Relaxed surfaces of LiKBa2Th4F13N3 (Cmmm)

Miller indices refer to the conventional cell with roughly a = 8.0 Å, b = 8.0 Å, c = 22.4 Å. A slab's termination, or an adsorbate's site, needn't be the most stable one. Unless it was free, the lattice is the bulk crystal's, which may come from another functional.

A (001) slab (4 Ba, 26 F, 2 K, 2 Li, 6 N and 8 Th atoms), relaxed in r2SCAN+rVV10:
48
Lattice="5.6637 0 0 -0.027 5.6636 0 0 0 38.1817" pbc="T T F"
K 1.327 1.334 8.188
F 2.781 2.794 9.599
F 5.64 2.843 9.582
F 2.816 5.654 9.582
F 0.042 0.043 9.854
Th 4.16 1.497 11.097
Th 1.477 4.167 11.097
N 2.829 0 12.41
N -0.013 2.829 12.41
N 2.818 2.832 12.413
F 5.634 5.661 12.421
Th 1.479 1.486 13.728
Th 4.156 4.175 13.728
F 5.636 5.662 15.017
F 2.817 2.831 15.198
F 5.649 2.832 15.195
F 2.805 5.663 15.195
F 1.393 1.4 17.131
Ba 4.256 1.4 17.139
Ba 1.38 4.263 17.139
F 4.242 4.262 17.132
F 0 0 19.091
F 2.832 0 19.091
Li 1.415 1.422 19.09
F -0.013 2.832 19.091
F 2.818 2.832 19.091
Li 4.222 4.242 19.091
F 1.395 1.402 21.05
Ba 4.257 1.401 21.043
Ba 1.381 4.263 21.043
F 4.243 4.264 21.05
F 2.832 0.001 22.987
F -0.012 2.832 22.987
F 2.819 2.833 22.984
F 0.001 0.001 23.165
Th 1.481 1.488 24.454
Th 4.158 4.177 24.454
F 0.003 0.003 25.76
N 2.835 0 25.771
N -0.014 2.835 25.771
N 2.819 2.832 25.768
Th 4.16 1.497 27.085
Th 1.477 4.167 27.085
F 5.594 5.621 28.328
F 2.821 0.01 28.6
F -0.003 2.821 28.6
F 2.856 2.869 28.582
K 4.31 4.33 29.994

A (001) slab (8 Ba, 52 F, 4 K, 4 Li, 12 N and 16 Th atoms), relaxed in r2SCAN+rVV10 with the first 54 atoms held:
96
Lattice="5.6637 0 0 -0.027 5.6636 0 0 0 60.5635" pbc="T T F"
F 0 0 19.091
F 2.832 0 19.091
Li 1.415 1.421 19.091
F -0.013 2.832 19.091
F 2.818 2.832 19.091
Li 4.222 4.242 19.091
Ba 4.256 1.401 21.047
Ba 1.381 4.263 21.047
F 1.394 1.4 21.054
F 4.243 4.263 21.054
F 2.832 0 22.995
F -0.013 2.832 22.995
F 2.818 2.832 22.995
F 0 0 23.182
Th 1.481 1.488 24.467
Th 4.156 4.176 24.467
F 0 0 25.786
N 2.832 0 25.781
N -0.013 2.832 25.781
N 2.818 2.832 25.784
Th 4.162 1.495 27.099
Th 1.475 4.169 27.099
F 0 0 28.382
F 2.832 0 28.596
F -0.013 2.832 28.596
F 2.818 2.832 28.594
K 1.353 1.359 30.282
K 4.284 4.304 30.282
F 2.832 0 31.968
F -0.013 2.832 31.968
F 2.818 2.832 31.97
F 0 0 32.181
Th 4.162 1.495 33.465
Th 1.475 4.169 33.465
F 0 0 34.777
N 2.832 0 34.783
N -0.013 2.832 34.783
N 2.818 2.832 34.78
Th 1.481 1.488 36.097
Th 4.156 4.176 36.097
F 0 0 37.381
F 2.832 0 37.568
F -0.013 2.832 37.568
F 2.818 2.832 37.568
F 1.394 1.4 39.509
Ba 4.256 1.401 39.516
Ba 1.381 4.263 39.516
F 4.243 4.263 39.509
F 0 0 41.473
F 2.832 0 41.473
Li 1.415 1.421 41.473
F -0.013 2.832 41.473
F 2.818 2.832 41.473
Li 4.222 4.242 41.473
K 1.327 1.334 8.188
F 2.781 2.794 9.599
F 5.64 2.843 9.582
F 2.816 5.654 9.582
F 0.042 0.043 9.854
Th 4.16 1.497 11.097
Th 1.477 4.167 11.097
N 2.829 0 12.41
N -0.013 2.829 12.41
N 2.818 2.832 12.413
F 5.634 5.661 12.421
Th 1.479 1.486 13.728
Th 4.156 4.175 13.728
F 5.636 5.662 15.017
F 2.817 2.831 15.198
F 5.649 2.832 15.195
F 2.805 5.663 15.195
F 1.393 1.4 17.131
Ba 4.256 1.4 17.139
Ba 1.38 4.263 17.139
F 4.242 4.262 17.132
F 1.395 1.402 43.431
Ba 4.257 1.401 43.424
Ba 1.381 4.263 43.424
F 4.243 4.264 43.432
F 2.832 0.001 45.369
F -0.012 2.832 45.369
F 2.819 2.833 45.366
F 0.001 0.001 45.546
Th 1.481 1.488 46.835
Th 4.158 4.177 46.835
F 0.003 0.003 48.142
N 2.835 0 48.153
N -0.014 2.835 48.153
N 2.819 2.832 48.15
Th 4.16 1.497 49.466
Th 1.477 4.167 49.466
F 5.594 5.621 50.71
F 2.821 0.01 50.982
F -0.003 2.821 50.982
F 2.856 2.869 50.964
K 4.31 4.33 52.375
